Relaxed structures: Fm-3m LiI(110) on Pm-3m K3AuO(110)

3 cells of LiI(110) on 2 of K3AuO(110), with [1-1-2] along [1-10]; the film is strained by +0.3% and +0.3% in the plane and +0.0% along its normal. The learned potential PET-MAD placed the film on the substrate, for up to three pairs of terminations. DFT then relaxed up to 6 Å on each side of the interface, with the rest of the substrate held and the rest of the film rigid, and the same atoms of each slab alone.

The interface (12 Au, 27 I, 36 K, 27 Li and 12 O atoms), relaxed in r2SCAN+rVV10:
114
Lattice="0 7.3334 0 -10.371 0 0 0 0 53.76" pbc="T T F"
K -7.783 2.063 6.62
K -2.598 2.063 6.62
O -7.781 0.08 8.014
O -2.595 0.08 8.014
K -10.369 6.961 7.985
K -5.183 6.961 7.985
Au -5.19 3.418 8.259
Au -0.004 3.418 8.259
K -7.781 5.343 9.675
K -2.596 5.343 9.675
K -7.779 1.646 10.064
K -2.593 1.646 10.064
Au -5.186 0 11.69
Au 0 0 11.69
O -7.778 3.667 11.69
K -5.186 3.667 11.69
O -2.593 3.667 11.69
K 0 3.667 11.69
K -7.778 1.833 13.524
K -2.593 1.833 13.524
K -7.778 5.5 13.524
K -2.593 5.5 13.524
O -7.778 0 15.357
K -5.186 0 15.357
O -2.593 0 15.357
K 0 0 15.357
Au -5.186 3.667 15.357
Au 0 3.667 15.357
K -7.778 1.833 17.19
K -2.593 1.833 17.19
K -7.778 5.5 17.19
K -2.593 5.5 17.19
Au -5.186 0 19.024
Au 0 0 19.024
O -7.778 3.667 19.024
K -5.186 3.667 19.024
O -2.593 3.667 19.024
K 0 3.667 19.024
K -7.778 1.833 20.857
K -2.593 1.833 20.857
K -7.778 5.5 20.857
K -2.593 5.5 20.857
Au -10.275 3.584 22.647
K -10.341 0.012 22.672
K -5.17 0.001 22.689
O -2.563 0.014 22.66
Au -5.232 3.605 22.692
O -7.764 7.278 22.763
K -2.486 5.284 24.225
K -7.785 5.311 24.497
K -2.51 1.638 24.695
K -7.762 1.714 24.656
Au -5.21 7.172 26.064
O -2.532 3.772 26.206
Au -10.204 7.098 26.164
K -4.994 3.357 26.47
K -0.144 3.228 26.786
O -7.711 3.491 26.765
K -2.531 5.761 27.67
Li -7.739 2.326 28.022
K -7.555 5.718 27.969
I -8.679 0.867 30.125
I -1.466 3.596 30.224
I -4.84 6.255 30.167
Li -3.288 1.214 30.74
Li -10.244 5.891 30.884
Li -3.373 4.79 32.242
Li -6.673 7.226 32.227
Li -10.117 2.379 32.326
I -5.03 2.408 32.387
I -8.363 4.722 32.364
I -1.557 7.265 32.465
I -8.435 1.086 34.442
Li -3.348 1.161 34.514
Li -6.707 3.538 34.512
I -1.52 3.563 34.465
Li -10.099 5.926 34.528
I -4.989 6.01 34.469
Li -10.166 2.329 36.582
I -4.981 2.329 36.582
I -8.438 4.774 36.582
Li -3.252 4.774 36.582
Li -6.709 7.218 36.582
I -1.524 7.218 36.582
I -8.438 1.107 38.691
Li -3.252 1.107 38.691
Li -6.709 3.552 38.691
I -1.524 3.552 38.691
Li -10.166 5.996 38.691
I -4.981 5.996 38.691
Li -10.166 2.329 40.801
I -4.981 2.329 40.801
I -8.438 4.774 40.801
Li -3.252 4.774 40.801
Li -6.709 7.218 40.801
I -1.524 7.218 40.801
Li -3.262 1.102 42.796
Li -6.719 3.546 42.796
Li -10.176 5.991 42.796
I -8.445 1.101 42.883
I -1.531 3.545 42.883
I -4.988 5.99 42.883
I -4.988 2.327 44.925
I -8.445 4.771 44.925
I -1.531 7.216 44.925
Li -10.169 2.329 45.209
Li -3.255 4.774 45.209
Li -6.712 7.218 45.209
Li -3.255 1.115 46.702
Li -6.712 3.56 46.702
Li -10.169 6.004 46.702
I -8.438 1.114 47.13
I -1.524 3.559 47.13
I -4.981 6.003 47.13

The strained slab of Fm-3m LiI(110) alone (27 I and 27 Li atoms), relaxed in r2SCAN+rVV10:
54
Lattice="0 7.3334 0 -10.371 0 0 0 0 30.24" pbc="T T F"
I -8.459 0.947 6.697
I -1.545 3.394 6.688
I -4.987 5.857 6.679
Li -3.325 0.884 7.118
Li -6.819 3.28 7.116
Li -10.266 5.743 7.119
Li -10.185 2.173 8.623
Li -3.283 4.626 8.605
Li -6.71 7.053 8.594
I -4.995 2.192 8.886
I -8.453 4.627 8.883
I -1.542 7.071 8.891
I -8.453 0.957 10.93
I -1.535 3.4 10.931
I -4.998 5.848 10.928
Li -3.263 0.956 11.018
Li -6.728 3.399 11.005
Li -10.177 5.841 11.028
Li -10.175 2.175 13.013
I -4.99 2.175 13.013
I -8.447 4.619 13.013
Li -3.261 4.619 13.013
Li -6.718 7.064 13.013
I -1.533 7.064 13.013
I -8.447 0.952 15.123
Li -3.261 0.952 15.123
Li -6.718 3.397 15.123
I -1.533 3.397 15.123
Li -10.175 5.841 15.123
I -4.99 5.841 15.123
Li -10.175 2.175 17.233
I -4.99 2.175 17.233
I -8.447 4.619 17.233
Li -3.261 4.619 17.233
Li -6.718 7.064 17.233
I -1.533 7.064 17.233
Li -3.271 0.947 19.227
Li -6.728 3.392 19.227
Li -10.185 5.836 19.227
I -8.454 0.946 19.314
I -1.54 3.391 19.314
I -4.997 5.835 19.314
I -4.997 2.172 21.357
I -8.454 4.616 21.357
I -1.54 7.061 21.357
Li -10.178 2.174 21.64
Li -3.264 4.619 21.64
Li -6.721 7.063 21.64
Li -3.264 0.961 23.133
Li -6.721 3.405 23.133
Li -10.178 5.849 23.133
I -8.447 0.96 23.561
I -1.533 3.404 23.561
I -4.989 5.848 23.561
